Relaxed structures: F-43m AlP(110) on I41/amd SrCu2O2(100)

5 cells of AlP(110) on 2 of SrCu2O2(100), with [001] along [010]; the film is strained by +1.8% and −0.8% in the plane and +0.1% along its normal. The learned potential PET-MAD placed the film on the substrate, for up to three pairs of terminations. DFT then relaxed up to 6 Å on each side of the interface, with the rest of the substrate held and the rest of the film rigid, and the same atoms of each slab alone.

The interface (50 Al, 56 Cu, 56 O, 50 P and 28 Sr atoms), relaxed in r2SCAN+rVV10:
240
Lattice="5.4182 0 0 0 19.6653 0 0 0 50.4" pbc="T T F"
Cu 5.415 0.547 6.753
Cu 5.415 10.38 6.753
O 5.417 2.386 7.21
O 5.417 12.219 7.21
Sr 2.707 2.336 7.336
O 2.704 4.696 7.347
Sr 0.001 4.889 7.312
Cu 1.364 8.477 7.278
Cu 4.051 8.473 7.281
Sr 2.707 12.169 7.336
O 2.704 14.529 7.347
Sr 0.001 14.722 7.312
Cu 1.364 18.31 7.278
Cu 4.051 18.306 7.281
O 0 7.284 7.455
O 2.708 9.695 7.458
O 0 17.117 7.455
O 2.708 19.528 7.458
Cu 2.71 5.971 8.626
Cu 2.71 15.803 8.626
Cu 0 1.541 8.92
Cu 0 11.374 8.92
O 2.712 7.276 9.947
O 2.712 17.109 9.947
O 2.71 2.389 10.011
Cu 1.355 3.643 10.003
Cu 4.063 3.644 10.004
O 0 4.889 10.04
Sr 5.417 7.349 10.003
Sr 2.709 9.758 10.028
O 2.71 12.221 10.011
Cu 1.355 13.475 10.003
Cu 4.063 13.477 10.004
O 0 14.722 10.04
Sr 5.417 17.182 10.003
Sr 2.709 19.59 10.028
O 5.416 0.026 10.055
O 5.416 9.859 10.055
Cu 2.71 6.097 11.347
Cu 2.71 15.93 11.347
Cu 0.001 1.19 11.445
Cu 0.001 11.023 11.445
O 2.709 0.013 12.742
O 0 2.471 12.742
Sr 2.709 2.458 12.742
Sr 0 4.916 12.742
O 2.709 4.903 12.742
O 0 7.361 12.742
Cu 1.355 8.604 12.742
Cu 4.064 8.604 12.742
O 2.709 9.846 12.742
O 0 12.304 12.742
Sr 2.709 12.291 12.742
Sr 0 14.749 12.742
O 2.709 14.736 12.742
O 0 17.194 12.742
Cu 1.355 18.436 12.742
Cu 4.064 18.436 12.742
Cu 0 1.229 14.097
Cu 2.709 6.145 14.097
Cu 0 11.062 14.097
Cu 2.709 15.978 14.097
Sr 2.709 0 15.452
O 2.709 2.445 15.452
Cu 1.355 3.687 15.452
Cu 4.064 3.687 15.452
O 0 4.929 15.452
Sr 0 7.374 15.452
O 2.709 7.388 15.452
O 0 9.819 15.452
Sr 2.709 9.833 15.452
O 2.709 12.278 15.452
Cu 1.355 13.52 15.452
Cu 4.064 13.52 15.452
O 0 14.762 15.452
Sr 0 17.207 15.452
O 2.709 17.22 15.452
O 0 19.652 15.452
Cu 0 1.229 16.806
Cu 2.709 6.145 16.806
Cu 0 11.062 16.806
Cu 2.709 15.978 16.806
O 2.709 0.013 18.161
O 0 2.471 18.161
Sr 2.709 2.458 18.161
Sr 0 4.916 18.161
O 2.709 4.903 18.161
O 0 7.361 18.161
Cu 1.355 8.604 18.161
Cu 4.064 8.604 18.161
O 2.709 9.846 18.161
O 0 12.304 18.161
Sr 2.709 12.291 18.161
Sr 0 14.749 18.161
O 2.709 14.736 18.161
O 0 17.194 18.161
Cu 1.355 18.436 18.161
Cu 4.064 18.436 18.161
Cu 0.028 10.997 19.424
Cu 5.395 1.19 19.477
Cu 2.744 6.021 19.624
Cu 2.702 15.744 19.728
O 0.09 9.741 20.735
Sr 0.06 7.314 20.778
Sr 2.748 9.717 20.754
O 2.736 12.217 20.797
Sr 2.652 19.509 20.834
O 5.377 19.625 20.834
O 2.651 2.377 20.871
Cu 1.301 3.614 20.906
Cu 4.023 3.617 20.919
O 5.384 4.853 20.944
O 2.784 7.294 20.939
Cu 1.4 13.494 20.865
Cu 4.079 13.5 20.856
O 0.036 14.715 20.864
Sr 5.398 17.127 20.914
O 2.685 16.884 21.191
Cu 0.051 11.026 22.027
Cu 5.251 1.309 22.09
Cu 2.874 6.772 22.718
Cu 2.81 15.749 22.683
O 0.404 7.684 23.081
O 5.301 12.418 23.155
O 2.619 19.647 23.308
Sr 2.819 12.203 23.361
O 5.235 17.254 23.372
Sr 2.544 2.359 23.483
O 5.015 2.537 23.451
Sr 5.401 5.262 23.625
Cu 1.193 18.482 23.625
Sr 0.066 14.795 23.708
Cu 3.897 18.424 23.716
Cu 4.545 8.836 23.755
Cu 1.702 8.851 23.867
O 3.041 14.519 24.18
O 3.218 5.92 24.335
O 3.274 10.005 24.443
Cu 5.415 1.11 24.617
Cu 0.223 11.101 24.629
Al 2.623 14.325 25.945
Al 2.665 6.208 25.989
P 1.35 4.202 26.106
P 1.244 16.174 26.12
P 1.304 0.373 26.178
P 1.349 8.151 26.157
Al 2.692 10.072 26.158
P 1.488 12.152 26.155
Al 2.575 18.041 26.188
Al 2.355 2.321 26.863
P 4.089 14.124 27.893
P 4.081 6.251 27.956
P 4.159 10.181 28.021
Al 0.059 12.165 28.017
P 4.065 18.042 28.027
Al 5.406 0.299 28.143
Al 0.034 4.35 28.058
Al 0.05 8.196 28.057
Al 0.018 16.076 28.075
P 4.182 2.323 28.208
Al 2.765 6.265 29.95
Al 2.767 14.106 29.923
P 1.406 0.339 30.019
P 1.398 4.302 29.996
P 1.407 8.213 30.004
Al 2.756 10.188 29.952
P 1.398 12.161 29.985
P 1.391 16.068 30
Al 2.721 18.026 29.999
Al 2.707 2.333 30.071
Al 0.031 0.35 31.923
P 4.108 2.317 31.924
Al 0.031 4.283 31.923
P 4.108 6.25 31.924
Al 0.031 8.216 31.923
P 4.108 10.183 31.924
Al 0.031 12.149 31.923
P 4.108 14.116 31.924
Al 0.031 16.082 31.923
P 4.108 18.049 31.924
P 1.399 0.35 33.858
Al 2.74 2.316 33.858
P 1.399 4.283 33.858
Al 2.74 6.249 33.858
P 1.399 8.216 33.858
Al 2.74 10.183 33.858
P 1.399 12.149 33.858
Al 2.74 14.116 33.858
P 1.399 16.082 33.858
Al 2.74 18.049 33.858
Al 0.031 0.35 35.791
P 4.108 2.317 35.792
Al 0.031 4.283 35.791
P 4.108 6.25 35.792
Al 0.031 8.216 35.791
P 4.108 10.183 35.792
Al 0.031 12.149 35.791
P 4.108 14.116 35.792
Al 0.031 16.082 35.791
P 4.108 18.049 35.792
P 1.399 0.35 37.726
Al 2.74 2.316 37.725
P 1.399 4.283 37.726
Al 2.74 6.249 37.725
P 1.399 8.216 37.726
Al 2.74 10.183 37.725
P 1.399 12.149 37.726
Al 2.74 14.116 37.725
P 1.399 16.082 37.726
Al 2.74 18.049 37.725
Al 0.016 0.352 39.633
Al 0.016 4.285 39.633
Al 0.016 8.218 39.633
Al 0.016 12.151 39.633
Al 0.016 16.084 39.633
P 4.085 2.319 39.672
P 4.085 6.252 39.672
P 4.085 10.185 39.672
P 4.085 14.118 39.672
P 4.085 18.051 39.672
P 1.399 0.35 41.574
P 1.399 4.283 41.574
P 1.399 8.216 41.574
P 1.399 12.149 41.574
P 1.399 16.082 41.574
Al 2.74 2.316 41.662
Al 2.74 6.249 41.662
Al 2.74 10.182 41.662
Al 2.74 14.115 41.662
Al 2.74 18.048 41.662
Al 5.045 0.352 43.09
Al 5.045 4.286 43.09
Al 5.045 8.219 43.09
Al 5.045 12.152 43.09
Al 5.045 16.085 43.09
P 3.964 2.317 43.684
P 3.964 6.25 43.684
P 3.964 10.183 43.684
P 3.964 14.116 43.684
P 3.964 18.049 43.684

The strained slab of F-43m AlP(110) alone (50 Al and 50 P atoms), relaxed in r2SCAN+rVV10:
100
Lattice="5.4182 0 0 0 19.6653 0 0 0 32" pbc="T T F"
P 1.254 0.36 7.141
P 1.254 4.294 7.139
P 1.255 8.227 7.139
P 1.256 12.159 7.14
P 1.255 16.091 7.14
Al 2.337 2.329 7.734
Al 2.336 6.262 7.733
Al 2.338 10.195 7.734
Al 2.338 14.128 7.734
Al 2.336 18.061 7.735
Al 0.032 0.359 9.162
P 4.109 2.326 9.249
Al 0.032 4.293 9.162
P 4.109 6.26 9.249
Al 0.033 8.226 9.162
P 4.11 10.192 9.25
Al 0.033 12.158 9.162
Al 0.034 16.091 9.163
P 4.11 14.125 9.251
P 4.108 18.058 9.251
P 1.377 0.363 11.154
Al 2.728 2.329 11.192
P 1.377 4.295 11.153
Al 2.728 6.262 11.192
P 1.377 8.229 11.152
Al 2.728 10.195 11.192
P 1.377 12.161 11.153
Al 2.728 14.127 11.192
P 1.378 16.094 11.153
Al 2.727 18.062 11.193
Al 0.033 0.36 13.1
P 4.11 2.326 13.1
Al 0.033 4.293 13.1
P 4.11 6.26 13.1
Al 0.033 8.226 13.1
P 4.11 10.193 13.1
Al 0.033 12.159 13.1
P 4.11 14.126 13.1
Al 0.033 16.092 13.1
P 4.11 18.059 13.1
P 1.401 0.36 15.034
Al 2.742 2.326 15.034
P 1.401 4.293 15.034
Al 2.742 6.259 15.034
P 1.401 8.226 15.034
Al 2.742 10.192 15.034
P 1.401 12.159 15.034
Al 2.742 14.125 15.034
P 1.401 16.092 15.034
Al 2.742 18.058 15.034
Al 0.033 0.36 16.968
P 4.11 2.326 16.968
Al 0.033 4.293 16.968
P 4.11 6.26 16.968
Al 0.033 8.226 16.968
P 4.11 10.193 16.968
Al 0.033 12.159 16.968
P 4.11 14.126 16.968
Al 0.033 16.092 16.968
P 4.11 18.059 16.968
P 1.401 0.36 18.902
Al 2.742 2.326 18.902
P 1.401 4.293 18.902
Al 2.742 6.259 18.902
P 1.401 8.226 18.902
Al 2.742 10.192 18.902
P 1.401 12.159 18.902
Al 2.742 14.125 18.902
P 1.401 16.092 18.902
Al 2.742 18.058 18.902
Al 0.018 0.362 20.809
P 4.087 2.329 20.849
Al 0.018 4.295 20.809
P 4.087 6.261 20.849
Al 0.018 8.228 20.809
P 4.087 10.195 20.849
Al 0.018 12.161 20.809
P 4.087 14.128 20.849
Al 0.018 16.094 20.809
P 4.087 18.061 20.849
P 1.401 0.36 22.75
Al 2.742 2.326 22.838
P 1.401 4.293 22.75
Al 2.742 6.259 22.838
P 1.401 8.226 22.75
Al 2.742 10.192 22.838
P 1.401 12.159 22.75
Al 2.742 14.125 22.838
P 1.401 16.092 22.75
Al 2.742 18.058 22.838
Al 5.047 0.362 24.266
Al 5.047 4.295 24.266
Al 5.047 8.228 24.266
Al 5.047 12.162 24.266
Al 5.047 16.095 24.266
P 3.965 2.326 24.861
P 3.965 6.26 24.861
P 3.965 10.193 24.861
P 3.965 14.126 24.861
P 3.965 18.059 24.861
